Relaxed crystal structures

BaLa4Cu5O15 (P4/m), relaxed in r2SCAN:
{"group": "P4/m", "cell": {"a": 8.638, "c": 3.848}, "sites": [["Ba", "1d", 0.5, 0.5, 0.5], ["La", "4k", 0.1005, 0.3008, 0.5], ["Cu", "1a", 0, 0, 0], ["Cu", "4j", 0.3996, 0.1983, 0], ["O", "1b", 0, 0, 0.5], ["O", "2e", 0, 0.5, 0], ["O", "4j", 0.2841, 0.3913, 0], ["O", "4j", 0.2011, 0.0941, 0], ["O", "4k", 0.3966, 0.1867, 0.5]]}

BaLa4Cu5O13 (P4/m), relaxed in r2SCAN:
{"group": "P4/m", "cell": {"a": 8.61, "c": 3.863}, "sites": [["Ba", "1d", 0.5, 0.5, 0.5], ["La", "4k", 0.125, 0.2807, 0.5], ["Cu", "1a", 0, 0, 0], ["Cu", "4j", 0.4138, 0.17, 0], ["O", "1b", 0, 0, 0.5], ["O", "4j", 0.2673, 0.3933, 0], ["O", "4j", 0.2245, 0.0629, 0], ["O", "4k", 0.4141, 0.1579, 0.5]]}

SrLaCu2O6 (R32), relaxed in r2SCAN:
{"group": "R32", "cell": {"a": 5.441, "c": 13.161}, "sites": [["La", "3a", 0, 0, 0], ["Sr", "3b", 0, 0, 0.5], ["Cu", "6c", 0, 0, 0.2502], ["O", "9d", 0.5357, 0, 0], ["O", "9e", 0.4739, 0, 0.5]]}

Sr3La4Cu7O21 (R3), relaxed in r2SCAN:
{"group": "R3", "cell": {"a": 14.384, "c": 13.214}, "sites": [["Sr", "9b", 0.2868, 0.8598, 0.25], ["Sr", "9b", 0.2855, 0.8587, 0.7503], ["La", "3a", 0, 0, 0.2473], ["La", "3a", 0, 0, 0.7471], ["La", "9b", 0.7136, 0.1429, 0.251], ["La", "9b", 0.7172, 0.1454, 0.7506], ["Cu", "3a", 0, 0, -0.0004], ["Cu", "3a", 0, 0, 0.4998], ["Cu", "9b", 0.2852, 0.8575, 0], ["Cu", "9b", 0.2864, 0.858, 0.5001], ["Cu", "9b", 0.7142, 0.1431, 0.0001], ["Cu", "9b", 0.7149, 0.1432, 0.4999], ["O", "9b", 0.1462, 0.9255, 0.2522], ["O", "9b", 0.4358, 0.7832, 0.2486], ["O", "9b", 0.7242, 0.6371, 0.2508], ["O", "9b", 0.0044, 0.5, 0.2484], ["O", "9b", 0.2937, 0.3517, 0.2523], ["O", "9b", 0.5822, 0.2132, 0.2458], ["O", "9b", 0.8627, 0.0645, 0.2523], ["O", "9b", 0.8493, 0.0744, 0.7518], ["O", "9b", 0.5669, 0.2203, 0.7461], ["O", "9b", 0.2799, 0.3574, 0.7525], ["O", "9b", 0.9911, 0.5077, 0.7478], ["O", "9b", 0.7099, 0.6442, 0.7508], ["O", "9b", 0.4231, 0.7896, 0.7483], ["O", "9b", 0.1309, 0.9308, 0.7527]]}

Sr5La7Cu12O36 (C2), relaxed in r2SCAN:
{"group": "C2", "cell": {"a": 9.413, "b": 16.346, "c": 9.326, "beta": 109.52}, "sites": [["La", "2a", 0, 0, 0], ["Sr", "2a", 0, 0.3334, 0], ["Sr", "2a", 0, 0.6668, 0], ["Sr", "2b", 0, 0.1661, 0.5], ["Sr", "2b", 0, 0.5002, 0.5], ["Sr", "2b", 0, 0.8338, 0.5], ["La", "4c", 0.2521, 0.0004, 0.7481], ["La", "4c", 0.2483, 0.332, 0.7476], ["La", "4c", 0.2475, 0.668, 0.7478], ["Cu", "4c", 0.1252, 0, 0.3753], ["Cu", "4c", 0.1247, 0.3334, 0.3745], ["Cu", "4c", 0.125, 0.6668, 0.3749], ["Cu", "4c", 0.1251, 0.1669, 0.8748], ["Cu", "4c", 0.1245, 0.5, 0.8747], ["Cu", "4c", 0.1252, 0.8332, 0.8748], ["O", "2a", 0, 0.1542, 0], ["O", "2a", 0, 0.4904, 0], ["O", "2a", 0, 0.8258, 0], ["O", "2b", 0, 0.3233, 0.5], ["O", "2b", 0, 0.658, 0.5], ["O", "2b", 0, 0.9908, 0.5], ["O", "4c", 0.7673, 0.9219, -0.0018], ["O", "4c", 0.7629, 0.2537, -0.002], ["O", "4c", 0.76, 0.5859, -0.0022], ["O", "4c", 0.7622, 0.0868, 0.4992], ["O", "4c", 0.7629, 0.4202, 0.4971], ["O", "4c", 0.7625, 0.7538, 0.4981], ["O", "4c", 0.2493, 0.1784, 0.7497], ["O", "4c", 0.255, 0.5131, 0.7549], ["O", "4c", 0.2498, 0.8467, 0.75], ["O", "4c", 0.9821, 0.9129, 0.7558], ["O", "4c", 0.9822, 0.2442, 0.7514], ["O", "4c", 0.9843, 0.5782, 0.7511], ["O", "4c", 0.9823, 0.0761, 0.2469], ["O", "4c", 0.9818, 0.4112, 0.2514], ["O", "4c", 0.9839, 0.7456, 0.2515]]}

Sr5La7Cu12O36 (P-42m), relaxed in r2SCAN:
{"group": "P-42m", "cell": {"a": 5.406, "c": 23.134}, "sites": [["La", "1a", 0, 0, 0], ["Sr", "2g", 0, 0, 0.1689], ["Sr", "2g", 0, 0, 0.3342], ["Sr", "1c", 0, 0, 0.5], ["La", "1d", 0.5, 0.5, 0], ["La", "2h", 0.5, 0.5, 0.1693], ["La", "2h", 0.5, 0.5, 0.3344], ["La", "1b", 0.5, 0.5, 0.5], ["Cu", "4m", 0, 0.5, 0.0841], ["Cu", "4m", 0, 0.5, 0.2505], ["Cu", "4m", 0, 0.5, 0.4169], ["O", "2e", 0.5, 0, 0], ["O", "2f", 0.5, 0, 0.5], ["O", "4m", 0, 0.5, 0.1667], ["O", "4m", 0, 0.5, 0.3338], ["O", "4n", 0.2798, 0.2798, 0.0823], ["O", "4n", 0.244, 0.244, 0.2501], ["O", "4n", 0.27, 0.27, 0.4168], ["O", "4n", 0.245, 0.245, 0.5832], ["O", "4n", 0.2716, 0.2716, 0.75], ["O", "4n", 0.226, 0.226, 0.9194]]}
